Relaxed crystal structures

Y27AsN26 (Fm-3m), relaxed in r2SCANh:
{"group": "Fm-3m", "cell": {"a": 14.788}, "sites": [["Y", "4a", 0, 0, 0], ["Y", "24e", 0.3218, 0, 0], ["Y", "32f", 0.3333, 0.3333, 0.3333], ["Y", "48h", 0, 0.1674, 0.1674], ["As", "4b", 0.5, 0.5, 0.5], ["N", "24e", 0.1649, 0, 0], ["N", "32f", 0.1667, 0.1667, 0.1667], ["N", "48i", 0.5, 0.1689, 0.1689]]}

Y27GeN26 (Fm-3m), relaxed in r2SCANh:
{"group": "Fm-3m", "cell": {"a": 14.787}, "sites": [["Y", "4a", 0, 0, 0], ["Y", "24e", 0.3212, 0, 0], ["Y", "32f", 0.3334, 0.3334, 0.3334], ["Y", "48h", 0, 0.1674, 0.1674], ["Ge", "4b", 0.5, 0.5, 0.5], ["N", "24e", 0.165, 0, 0], ["N", "32f", 0.1666, 0.1666, 0.1666], ["N", "48i", 0.5, 0.1691, 0.1691]]}

Y27SnN26 (Fm-3m), relaxed in r2SCANh:
{"group": "Fm-3m", "cell": {"a": 14.83}, "sites": [["Y", "4a", 0, 0, 0], ["Y", "24e", 0.3162, 0, 0], ["Y", "32f", 0.3334, 0.3334, 0.3334], ["Y", "48h", 0, 0.1677, 0.1677], ["Sn", "4b", 0.5, 0.5, 0.5], ["N", "24e", 0.1642, 0, 0], ["N", "32f", 0.1666, 0.1666, 0.1666], ["N", "48i", 0.5, 0.1695, 0.1695]]}

Y27BN26 (Fm-3m), relaxed in r2SCANh:
{"group": "Fm-3m", "cell": {"a": 14.714}, "sites": [["Y", "4a", 0, 0, 0], ["Y", "24e", 0.3264, 0, 0], ["Y", "32f", 0.3334, 0.3334, 0.3334], ["Y", "48h", 0, 0.1671, 0.1671], ["B", "4b", 0.5, 0.5, 0.5], ["N", "24e", 0.1664, 0, 0], ["N", "32f", 0.1666, 0.1666, 0.1666], ["N", "48i", 0.5, 0.1674, 0.1674]]}

Y27GeN26 (Fm-3m), relaxed in HSE06:
{"group": "Fm-3m", "cell": {"a": 14.763}, "sites": [["Y", "4a", 0, 0, 0], ["Y", "24e", 0.3209, 0, 0], ["Y", "32f", 0.3334, 0.3334, 0.3334], ["Y", "48h", 0, 0.1675, 0.1675], ["Ge", "4b", 0.5, 0.5, 0.5], ["N", "24e", 0.1651, 0, 0], ["N", "32f", 0.1666, 0.1666, 0.1666], ["N", "48i", 0.5, 0.169, 0.169]]}

Y27SbN26 (Fm-3m), relaxed in r2SCANh:
{"group": "Fm-3m", "cell": {"a": 14.848}, "sites": [["Y", "4a", 0, 0, 0], ["Y", "24e", 0.3171, 0, 0], ["Y", "32f", 0.3333, 0.3333, 0.3333], ["Y", "48h", 0, 0.1677, 0.1677], ["Sb", "4b", 0.5, 0.5, 0.5], ["N", "24e", 0.164, 0, 0], ["N", "32f", 0.1667, 0.1667, 0.1667], ["N", "48i", 0.5, 0.1699, 0.1699]]}

Y27SbN26 (Fm-3m), relaxed in HSE06:
{"group": "Fm-3m", "cell": {"a": 14.823}, "sites": [["Y", "4a", 0, 0, 0], ["Y", "24e", 0.317, 0, 0], ["Y", "32f", 0.3333, 0.3333, 0.3333], ["Y", "48h", 0, 0.1678, 0.1678], ["Sb", "4b", 0.5, 0.5, 0.5], ["N", "24e", 0.164, 0, 0], ["N", "32f", 0.1667, 0.1667, 0.1667], ["N", "48i", 0.5, 0.1699, 0.1699]]}

Y27CN26 (Fm-3m), relaxed in r2SCANh:
{"group": "Fm-3m", "cell": {"a": 14.692}, "sites": [["Y", "4a", 0, 0, 0], ["Y", "24e", 0.3315, 0, 0], ["Y", "32f", 0.3334, 0.3334, 0.3334], ["Y", "48h", 0, 0.1669, 0.1669], ["C", "4b", 0.5, 0.5, 0.5], ["N", "24e", 0.1662, 0, 0], ["N", "32f", 0.1666, 0.1666, 0.1666], ["N", "48i", 0.5, 0.1675, 0.1675]]}

Y27BN26 (Fm-3m), no spin, relaxed in r2SCANh:
{"group": "Fm-3m", "cell": {"a": 14.717}, "sites": [["Y", "4a", 0, 0, 0], ["Y", "24e", 0.3274, 0, 0], ["Y", "32f", 0.3334, 0.3334, 0.3334], ["Y", "48h", 0, 0.1672, 0.1672], ["B", "4b", 0.5, 0.5, 0.5], ["N", "24e", 0.1663, 0, 0], ["N", "32f", 0.1666, 0.1666, 0.1666], ["N", "48i", 0.5, 0.168, 0.168]]}

Y27SiN26 (Fm-3m), relaxed in r2SCANh:
{"group": "Fm-3m", "cell": {"a": 14.783}, "sites": [["Y", "4a", 0, 0, 0], ["Y", "24e", 0.3216, 0, 0], ["Y", "32f", 0.3334, 0.3334, 0.3334], ["Y", "48h", 0, 0.1674, 0.1674], ["Si", "4b", 0.5, 0.5, 0.5], ["N", "24e", 0.165, 0, 0], ["N", "32f", 0.1666, 0.1666, 0.1666], ["N", "48i", 0.5, 0.1691, 0.1691]]}

Y27PN26 (Fm-3m), relaxed in r2SCANh:
{"group": "Fm-3m", "cell": {"a": 14.768}, "sites": [["Y", "4a", 0, 0, 0], ["Y", "24e", 0.3235, 0, 0], ["Y", "32f", 0.3333, 0.3333, 0.3333], ["Y", "48h", 0, 0.1672, 0.1672], ["P", "4b", 0.5, 0.5, 0.5], ["N", "24e", 0.1652, 0, 0], ["N", "32f", 0.1667, 0.1667, 0.1667], ["N", "48i", 0.5, 0.1685, 0.1685]]}
